Relaxed crystal structures

Tm2O2S (P-3m1), relaxed in HSE06:
{"group": "P-3m1", "cell": {"a": 3.714, "c": 6.49}, "sites": [["Tm", "2d", "1/3", "2/3", 0.2843], ["O", "2d", "1/3", "2/3", 0.629], ["S", "1a", 0, 0, 0]]}

PbSO3 (P21/m), relaxed in HSE06:
{"group": "P2_1/m", "cell": {"a": 4.529, "b": 5.376, "c": 6.423, "beta": 106.37}, "sites": [["Pb", "2e", 0.1358, 0.25, 0.2795], ["S", "2e", 0.4099, 0.25, 0.8254], ["O", "2e", 0.758, 0.25, 0.8695], ["O", "4f", 0.2998, 0.027, 0.6747]]}
